Relaxed structures: R-3m Pt3Te4(0001) on P-3m1 CaO2H2(0001)

3 cells of Pt3Te4(0001) on 4 of CaO2H2(0001), with [1-100] along [11-20]; the film is strained by +3.2% and +3.2% in the plane and −4.0% along its normal. The learned potential PET-MAD placed the film on the substrate, for up to three pairs of terminations. DFT then relaxed up to 6 Å on each side of the interface, with the rest of the substrate held and the rest of the film rigid, and the same atoms of each slab alone.

The interface (16 Ca, 32 H, 32 O, 9 Pt and 12 Te atoms), relaxed in r2SCAN+rVV10:
101
Lattice="7.1452 0 0 -3.5726 6.1879 0 0 0 43.2" pbc="T T F"
H 1.794 1.021 6.677
H 5.367 1.021 6.677
H 0.008 4.114 6.677
H 3.581 4.114 6.677
O 1.79 1.023 7.634
O 5.363 1.023 7.634
O 0.004 4.117 7.634
O 3.577 4.117 7.634
Ca -1.781 3.085 8.767
Ca 1.792 3.085 8.767
Ca -3.567 6.179 8.767
Ca 0.005 6.179 8.767
O 0.005 2.055 9.918
O 3.578 2.055 9.918
O -1.781 5.149 9.918
O 1.792 5.149 9.918
H 0 2.052 10.879
H 3.573 2.052 10.879
H -1.786 5.146 10.879
H 1.786 5.146 10.879
H 1.784 1.031 11.459
H 5.357 1.031 11.459
H -0.002 4.125 11.459
H 3.571 4.125 11.459
O 1.786 1.031 12.421
O 5.359 1.031 12.421
O 0 4.125 12.421
O 3.573 4.125 12.421
Ca 0 0 13.57
Ca 3.573 0 13.57
Ca -1.786 3.094 13.57
Ca 1.786 3.094 13.57
O 0 2.063 14.719
O 3.573 2.063 14.719
O -1.786 5.157 14.719
O 1.786 5.157 14.719
H 0 2.063 15.686
H 3.573 2.063 15.686
H -1.786 5.157 15.686
H 1.786 5.157 15.686
H 1.786 1.031 16.183
H 5.359 1.031 16.183
H 0 4.125 16.183
H 3.573 4.125 16.183
O 1.786 1.031 17.15
O 5.359 1.031 17.15
O 0 4.125 17.15
O 3.573 4.125 17.15
Ca 0 0 18.299
Ca 3.573 0 18.299
Ca -1.786 3.094 18.299
Ca 1.786 3.094 18.299
O 0 2.063 19.448
O 3.573 2.063 19.448
O -1.786 5.157 19.448
O 1.786 5.157 19.448
H -0.001 2.061 20.411
H 3.578 2.063 20.412
H 1.786 5.149 20.412
H -1.79 5.16 20.412
H 3.573 4.125 20.942
H 1.826 1.012 20.97
H 5.321 1.003 20.97
H -0.007 4.169 20.97
O 1.803 1.02 21.933
O 5.338 1.022 21.933
O -0.001 4.147 21.933
O 3.571 4.126 21.906
Ca 3.571 0 23.123
Ca 1.79 3.095 23.053
Ca 5.353 3.099 23.054
Ca 3.57 6.183 23.054
O -0.001 2.064 24.129
O 3.57 2.08 24.219
O -1.802 5.148 24.22
O 1.801 5.149 24.22
H -0.006 2.058 25.089
H 3.617 2.122 25.177
H 1.807 5.077 25.177
H -1.867 5.172 25.178
Te 3.576 4.119 27.525
Te 0.007 6.18 27.514
Te 0.004 2.053 27.609
Pt 4.747 2.055 28.679
Pt 1.202 4.134 28.68
Pt -2.362 6.164 28.68
Pt 5.968 0.004 30.084
Pt 2.373 2.056 30.089
Pt -1.18 4.105 30.089
Te 3.577 4.119 31.239
Te 0.007 6.18 31.235
Te 0.005 2.054 31.274
Te 4.767 2.052 33.826
Te 1.195 4.115 33.826
Te -2.378 6.178 33.826
Pt 2.384 2.05 35.147
Pt -1.189 4.113 35.147
Pt 2.384 6.175 35.147
Te 0.003 2.051 36.48
Te 3.575 4.113 36.48
Te 0.003 6.176 36.48

The strained slab of R-3m Pt3Te4(0001) alone (9 Pt and 12 Te atoms), relaxed in r2SCAN+rVV10:
21
Lattice="7.1452 0 0 -3.5726 6.1879 0 0 0 22.4" pbc="T T F"
Te 0.004 2.051 6.723
Te 3.576 4.113 6.723
Te 0.004 6.176 6.723
Pt 4.768 2.052 7.86
Pt 1.195 4.115 7.86
Pt -2.377 6.177 7.86
Pt 2.387 2.053 9.273
Pt -1.186 4.116 9.273
Pt 2.387 6.179 9.273
Te 0.006 2.054 10.436
Te 3.578 4.117 10.436
Te 0.006 6.179 10.436
Te 4.766 2.054 13.046
Te 1.194 4.116 13.046
Te -2.379 6.179 13.046
Pt 2.383 2.051 14.367
Pt -1.19 4.114 14.367
Pt 2.383 6.177 14.367
Te 0.002 2.052 15.7
Te 3.575 4.115 15.7
Te 0.002 6.178 15.7

The interface (16 Ca, 32 H, 32 O, 9 Pt and 12 Te atoms), relaxed in r2SCAN+rVV10:
101
Lattice="7.1452 0 0 -3.5726 6.1879 0 0 0 43.2" pbc="T T F"
H 1.794 1.021 6.674
H 5.367 1.021 6.674
H 0.008 4.114 6.674
H 3.581 4.114 6.674
O 1.79 1.023 7.632
O 5.363 1.023 7.632
O 0.004 4.117 7.632
O 3.577 4.117 7.632
Ca -1.781 3.085 8.765
Ca 1.792 3.085 8.765
Ca -3.567 6.179 8.765
Ca 0.005 6.179 8.765
O 0.005 2.055 9.915
O 3.578 2.055 9.915
O -1.781 5.149 9.915
O 1.792 5.149 9.915
H 0 2.052 10.877
H 3.573 2.052 10.877
H -1.786 5.146 10.877
H 1.786 5.146 10.877
H 1.784 1.031 11.456
H 5.357 1.031 11.456
H -0.002 4.125 11.456
H 3.571 4.125 11.456
O 1.786 1.031 12.418
O 5.359 1.031 12.418
O 0 4.125 12.418
O 3.573 4.125 12.418
Ca 0 0 13.567
Ca 3.573 0 13.567
Ca -1.786 3.094 13.567
Ca 1.786 3.094 13.567
O 0 2.063 14.716
O 3.573 2.063 14.716
O -1.786 5.157 14.716
O 1.786 5.157 14.716
H 0 2.063 15.683
H 3.573 2.063 15.683
H -1.786 5.157 15.683
H 1.786 5.157 15.683
H 1.786 1.031 16.18
H 5.359 1.031 16.18
H 0 4.125 16.18
H 3.573 4.125 16.18
O 1.786 1.031 17.147
O 5.359 1.031 17.147
O 0 4.125 17.147
O 3.573 4.125 17.147
Ca 0 0 18.296
Ca 3.573 0 18.296
Ca -1.786 3.094 18.296
Ca 1.786 3.094 18.296
O 0 2.063 19.445
O 3.573 2.063 19.445
O -1.786 5.157 19.445
O 1.786 5.157 19.445
H -0.001 2.063 20.409
H 3.578 2.064 20.409
H -1.792 5.163 20.409
H 1.782 5.15 20.409
H 3.569 4.132 20.944
H 1.817 1.018 20.968
H 5.325 1.009 20.97
H -0.013 4.17 20.967
O 1.797 1.025 21.931
O 5.337 1.028 21.933
O 3.568 4.132 21.908
O -0.005 4.152 21.93
Ca 3.568 0.006 23.117
Ca 7.139 0 23.058
Ca 1.786 3.101 23.052
Ca 5.35 3.104 23.055
O -0.005 2.069 24.132
O 3.567 2.086 24.218
O -1.803 5.155 24.221
O 1.794 5.153 24.22
H -0.005 2.077 25.091
H 3.592 2.119 25.177
H 1.804 5.102 25.178
H -1.855 5.161 25.179
Te 3.583 0.035 27.582
Te 0.011 2.097 27.626
Te 3.584 4.159 27.584
Pt 1.202 0.028 28.918
Pt 4.77 2.093 28.918
Pt 1.201 4.159 28.918
Te 5.965 0.034 30.238
Te 2.396 2.098 30.238
Te -1.179 4.163 30.238
Te 3.583 0.033 32.815
Te 0.01 2.096 32.815
Te 3.583 4.159 32.815
Pt 1.199 0.029 33.968
Pt 4.772 2.092 33.968
Pt 1.199 4.155 33.968
Pt 5.965 0.031 35.39
Pt 2.392 2.094 35.39
Pt -1.181 4.156 35.39
Te 3.583 0.03 36.508
Te 0.011 2.092 36.508
Te 3.583 4.155 36.508

The strained slab of R-3m Pt3Te4(0001) alone (9 Pt and 12 Te atoms), relaxed in r2SCAN+rVV10:
21
Lattice="7.1452 0 0 -3.5726 6.1879 0 0 0 22.4" pbc="T T F"
Te 3.584 0.03 6.705
Te 0.012 2.092 6.705
Te 3.584 4.155 6.705
Pt 1.203 0.03 8.037
Pt 4.775 2.093 8.037
Pt 1.203 4.156 8.037
Te 5.966 0.031 9.36
Te 2.393 2.094 9.36
Te -1.18 4.156 9.36
Te 3.584 0.036 12.002
Te 0.012 2.098 12.002
Te 3.584 4.161 12.002
Pt 1.2 0.032 13.155
Pt 4.773 2.095 13.155
Pt 1.201 4.157 13.155
Pt 5.966 0.034 14.577
Pt 2.394 2.096 14.577
Pt -1.179 4.159 14.577
Te 3.585 0.032 15.695
Te 0.012 2.095 15.695
Te 3.585 4.157 15.695
